Relaxed structures: P63/mmc K3As(0001) on Pnma Ca2Si(100)

3 cells of K3As(0001) on 2 of Ca2Si(100), with [01-10] along [010]; the film is strained by +4.2% and −3.5% in the plane and −0.1% along its normal. The learned potential PET-MAD placed the film on the substrate, for up to three pairs of terminations. DFT then relaxed up to 6 Å on each side of the interface, with the rest of the substrate held and the rest of the film rigid, and the same atoms of each slab alone.

The interface (15 As, 48 Ca, 45 K and 24 Si atoms), relaxed in r2SCAN+rVV10:
132
Lattice="-9.618 0 0 -4.809 -8.9982 0 0 0 60.48" pbc="T T F"
Ca -8.418 -1.705 6.846
Ca -3.609 -1.705 6.846
Ca -8.423 -5.351 7.318
Ca -3.614 -5.351 7.318
Si -10.822 -3.446 7.962
Si -6.013 -3.446 7.962
Si -13.226 -8.049 8.376
Si -8.417 -8.049 8.376
Ca -6.011 -0.528 9.015
Ca -1.202 -0.528 9.015
Ca -10.818 -6.102 9.901
Ca -6.009 -6.102 9.901
Ca -8.412 -2.884 10.262
Ca -3.603 -2.884 10.262
Ca -13.225 -8.321 11.341
Ca -8.416 -8.321 11.341
Si -8.416 -5.436 12.047
Si -3.607 -5.436 12.047
Si -6.011 -0.936 12
Si -1.202 -0.936 12
Ca -10.82 -3.823 12.749
Ca -6.011 -3.823 12.749
Ca -10.82 -7.391 13.776
Ca -6.011 -7.391 13.776
Ca -8.416 -1.607 14.067
Ca -3.607 -1.607 14.067
Ca -8.416 -5.175 15.093
Ca -3.607 -5.175 15.093
Si -13.225 -8.062 15.842
Si -8.416 -8.062 15.842
Si -10.82 -3.563 15.795
Si -6.011 -3.563 15.795
Ca -6.011 -0.676 16.544
Ca -1.202 -0.676 16.544
Ca -10.82 -6.106 17.571
Ca -6.011 -6.106 17.571
Ca -8.416 -2.892 17.862
Ca -3.607 -2.892 17.862
Ca -13.225 -8.322 18.888
Ca -8.416 -8.322 18.888
Si -8.416 -5.436 19.637
Si -3.607 -5.436 19.637
Si -6.011 -0.936 19.59
Si -1.202 -0.936 19.59
Ca -10.82 -3.823 20.339
Ca -6.011 -3.823 20.339
Ca -10.82 -7.391 21.366
Ca -6.011 -7.391 21.366
Ca -8.416 -1.607 21.657
Ca -3.607 -1.607 21.657
Ca -8.416 -5.175 22.683
Ca -3.607 -5.175 22.683
Si -13.21 -8.049 23.362
Si -8.422 -8.049 23.364
Si -10.82 -3.563 23.385
Si -6.011 -3.563 23.385
Ca -6.004 -0.698 24.117
Ca -1.204 -0.67 24.057
Ca -10.804 -6.103 25.15
Ca -6.024 -5.978 25.229
Ca -8.493 -2.904 25.539
Ca -3.545 -2.927 25.557
Ca -13.234 -8.346 26.329
Ca -8.398 -8.366 26.35
Si -1.182 -1.049 27.036
Si -5.997 -0.768 27.126
Si -8.403 -5.489 27.318
Si -3.684 -5.489 27.443
Ca -10.8 -3.811 28.213
Ca -6.047 -3.54 28.196
Ca -6.025 -7.552 28.722
Ca -10.854 -7.021 28.778
K -3.532 -1.433 29.564
K -8.298 -1.017 29.58
K -7.908 -5.384 30.534
K -4.256 -5.434 30.933
As -6.148 -8.361 31.598
As -10.821 -5.57 31.606
As -6.155 -2.708 31.592
K -9.425 -8.579 32.143
K -9.472 -2.538 32.25
K -12.723 -8.218 33.055
K -3.122 -2.863 33.127
K -7.324 -5.586 33.476
K -6.153 -8.56 34.962
K -10.962 -5.56 34.962
K -6.153 -2.561 34.962
As -12.628 -8.56 36.671
K -9.376 -8.559 36.671
As -7.819 -5.56 36.671
K -4.567 -5.56 36.671
K -9.376 -2.561 36.671
As -3.01 -2.561 36.671
K -6.154 -8.559 38.38
K -10.963 -5.559 38.38
K -6.154 -2.56 38.38
K -12.549 -8.56 40.04
K -7.74 -5.561 40.04
K -2.931 -2.561 40.04
K -9.326 -8.559 41.748
K -4.517 -5.56 41.748
K -9.326 -2.561 41.748
As -6.071 -8.559 41.751
As -10.88 -5.56 41.751
As -6.071 -2.56 41.751
K -12.549 -8.56 43.458
K -7.74 -5.561 43.458
K -2.931 -2.561 43.458
K -6.153 -8.56 45.12
K -10.962 -5.56 45.12
K -6.153 -2.561 45.12
As -12.628 -8.56 46.829
K -9.376 -8.559 46.829
As -7.819 -5.56 46.829
K -4.567 -5.56 46.829
K -9.376 -2.561 46.829
As -3.01 -2.561 46.829
K -6.154 -8.559 48.538
K -10.963 -5.559 48.538
K -6.154 -2.56 48.538
K -12.5 -8.561 50.205
K -7.691 -5.561 50.205
K -2.882 -2.562 50.205
K -9.24 -8.558 51.967
As -5.976 -8.569 51.958
As -10.785 -5.569 51.958
K -4.431 -5.558 51.967
K -9.24 -2.559 51.967
As -5.976 -2.57 51.958
K -12.597 -8.554 53.741
K -7.788 -5.555 53.741
K -2.979 -2.556 53.741

The strained slab of P63/mmc K3As(0001) alone (15 As and 45 K atoms), relaxed in r2SCAN+rVV10:
60
Lattice="-9.618 0 0 -4.809 -8.9982 0 0 0 38.4" pbc="T T F"
K -8.142 -6.337 7.208
K -3.311 -1.799 7.214
K -12.285 -8.56 7.375
K -4.485 -5.448 8.567
K -9.29 -2.662 8.592
As -6.114 -8.565 8.944
As -10.841 -5.716 9.101
As -6.028 -2.416 9.108
K -9.294 -8.567 9.96
K -12.765 -8.553 10.72
K -7.591 -5.357 10.673
K -2.804 -2.793 10.68
K -6.168 -8.562 12.412
K -10.977 -5.563 12.412
K -6.168 -2.563 12.412
As -12.644 -8.562 14.121
K -9.391 -8.562 14.121
As -7.835 -5.563 14.121
K -4.582 -5.562 14.121
K -9.391 -2.563 14.121
As -3.026 -2.563 14.121
K -6.169 -8.561 15.83
K -10.978 -5.562 15.83
K -6.169 -2.563 15.83
K -12.564 -8.562 17.49
K -7.755 -5.563 17.49
K -2.946 -2.564 17.49
K -9.342 -8.562 19.198
As -6.086 -8.562 19.201
As -10.895 -5.562 19.201
K -4.533 -5.563 19.198
K -9.342 -2.563 19.198
As -6.086 -2.563 19.201
K -12.564 -8.562 20.909
K -7.755 -5.563 20.909
K -2.946 -2.564 20.909
K -6.168 -8.562 22.57
K -10.977 -5.563 22.57
K -6.168 -2.563 22.57
As -12.644 -8.562 24.279
K -9.391 -8.562 24.279
As -7.835 -5.563 24.279
K -4.582 -5.562 24.279
K -9.391 -2.563 24.279
As -3.026 -2.563 24.279
K -6.169 -8.561 25.988
K -10.978 -5.562 25.988
K -6.169 -2.563 25.988
K -12.515 -8.563 27.655
K -7.706 -5.564 27.655
K -2.897 -2.565 27.655
K -9.256 -8.56 29.417
As -5.992 -8.571 29.408
As -10.801 -5.572 29.408
K -4.447 -5.561 29.417
K -9.256 -2.561 29.417
As -5.992 -2.572 29.408
K -12.612 -8.557 31.192
K -7.803 -5.558 31.192
K -2.994 -2.558 31.192
